Relaxed surfaces of ScRh2Si (Cmcm)

Miller indices refer to the conventional cell with roughly a = 3.1 Å, b = 10.8 Å, c = 7.3 Å. A slab's termination, or an adsorbate's site, needn't be the most stable one. Unless it was free, the lattice is the bulk crystal's, which may come from another functional.

A (130) slab (20 Rh, 10 Sc and 10 Si atoms), relaxed in r2SCAN:
40
Lattice="7.0813 0 0 0 7.2078 0 0 0 25.4919" pbc="T T F"
Si 1.935 5.406 7.486
Sc 4.927 5.406 7.769
Sc 5.259 1.802 8.116
Rh 0.159 3.907 8.055
Rh 0.159 6.904 8.055
Rh 2.94 0.199 8.369
Rh 2.94 3.405 8.369
Si 1.144 1.802 8.688
Si 7.072 5.406 9.849
Rh 5.205 3.904 10.114
Rh 5.205 6.908 10.114
Sc 2.88 5.406 10.215
Sc 3.34 1.802 10.637
Rh 0.962 0.315 10.693
Rh 0.962 3.289 10.693
Si 6.179 1.802 10.94
Si 5.06 5.406 12.068
Sc 0.827 5.406 12.548
Rh 3.196 3.93 12.602
Rh 3.196 6.882 12.602
Rh 5.979 0.326 12.89
Sc 1.267 1.802 12.944
Rh 5.979 3.278 12.89
Si 4.116 1.802 13.424
Si 2.996 5.406 14.552
Rh 1.132 3.919 14.799
Rh 1.132 6.893 14.799
Sc 5.835 5.406 14.855
Sc 6.295 1.802 15.277
Rh 3.97 0.3 15.378
Rh 3.97 3.304 15.378
Si 2.103 1.802 15.643
Si 0.95 5.406 16.804
Rh 6.235 3.803 17.123
Rh 6.235 7.009 17.123
Rh 1.934 0.303 17.437
Rh 1.934 3.3 17.437
Sc 3.916 5.406 17.376
Sc 4.248 1.802 17.722
Si 0.159 1.802 18.006

A (021) slab (12 Rh, 6 Sc and 6 Si atoms), relaxed in r2SCAN:
24
Lattice="3.0815 0 0 1.5408 8.985 0 0 0 26.1646" pbc="T T F"
Sc 3.082 1.798 7.532
Si 1.541 6.544 7.776
Rh 3.082 8.413 7.856
Rh 1.541 4.147 8.062
Rh 3.082 6.032 9.626
Rh 1.541 1.73 9.753
Si 3.082 3.609 9.778
Sc 1.541 8.33 10.087
Sc 1.541 5.078 11.785
Si 1.541 0.805 12.048
Rh 3.082 2.691 12.064
Rh 3.082 7.329 12.316
Rh 3.082 0.325 13.849
Rh 3.082 4.963 14.101
Si 1.541 6.849 14.117
Sc 1.541 2.575 14.379
Sc 3.082 8.309 16.078
Si 3.082 4.045 16.387
Rh 1.541 5.924 16.411
Rh 3.082 1.622 16.538
Rh 1.541 3.507 18.103
Rh 1.541 8.226 18.309
Si 1.541 1.109 18.388
Sc 3.082 5.856 18.633

A (112) slab (20 Rh, 10 Sc and 10 Si atoms), relaxed in r2SCAN:
40
Lattice="5.5815 0 0 1.7013 9.3295 0 0 0 25.1686" pbc="T T F"
Si 2.304 0.129 7.592
Rh 3.772 1.951 7.835
Sc 5.304 4.405 7.908
Rh 4.55 7.204 7.99
Sc 6.769 8.881 8.002
Rh 1.733 6.063 8.287
Rh 1.024 1.889 8.515
Si 2.496 3.811 8.493
Si 3.066 7.465 9.751
Rh 2.921 0.039 9.921
Rh 3.748 5.137 10.122
Sc 4.447 2.401 10.254
Sc 5.879 6.924 10.326
Rh 0.986 4.16 10.392
Si 1.651 1.873 10.843
Rh 1.849 9.286 10.783
Si 2.216 5.554 12.016
Rh 3.734 7.427 12.066
Rh 2.872 3.28 12.458
Sc 3.589 0.479 12.551
Sc 5.022 5.017 12.618
Rh 5.739 2.216 12.711
Rh 6.578 7.398 13.103
Si 2.515 9.271 13.153
Si 1.379 3.622 14.325
Rh 2.881 5.539 14.385
Rh 2.043 1.335 14.776
Sc 4.433 7.901 14.842
Sc 4.164 3.095 14.915
Rh 4.863 0.359 15.047
Rh 5.69 5.457 15.248
Si 1.665 7.36 15.417
Si 0.534 1.685 16.675
Rh 2.006 3.606 16.653
Rh 2.998 8.762 16.881
Sc 3.543 5.944 17.166
Rh 5.762 7.621 17.179
Sc 3.307 1.09 17.261
Rh 4.839 3.545 17.333
Si 6.307 5.367 17.577

A (131) slab (20 Rh, 10 Sc and 10 Si atoms), relaxed in r2SCAN:
40
Lattice="7.0813 0 0 2.0115 7.5764 0 0 0 25.4171" pbc="T T F"
Rh 5.152 7.268 7.732
Sc 5.324 1.059 7.902
Si 1.955 4.656 8.239
Rh 7.287 3.029 8.329
Si 1.264 0.927 8.375
Rh 3.014 2.566 8.459
Sc 4.938 4.598 8.51
Rh 7.257 5.902 9.094
Rh 2.947 6.422 9.553
Sc 3.37 0.243 10.184
Rh 5.228 2.375 10.297
Si 6.192 0.089 10.469
Si 7.074 3.913 10.476
Rh 0.956 1.625 10.699
Sc 2.873 3.758 10.84
Rh 5.183 5.185 11.273
Rh 8.011 5.664 11.88
Sc 3.284 7.037 12.32
Si 5.056 3.184 12.633
Rh 5.979 0.902 12.74
Rh 3.196 1.639 12.677
Si 6.131 6.933 12.784
Sc 0.821 3.081 13.097
Rh 3.175 4.453 13.538
Rh 6.004 4.933 14.145
Sc 8.314 6.36 14.577
Rh 1.138 0.916 14.718
Si 2.983 2.452 14.948
Si 4.112 6.205 14.941
Rh 3.947 0.166 15.12
Sc 5.805 2.299 15.233
Rh 1.159 3.695 15.864
Rh 3.93 4.215 16.323
Sc 6.249 5.52 16.907
Si 0.83 1.614 17.042
Rh 8.172 7.551 16.958
Rh 3.899 7.089 17.089
Si 2.15 5.462 17.178
Sc 3.851 1.482 17.515
Rh 6.035 2.85 17.685
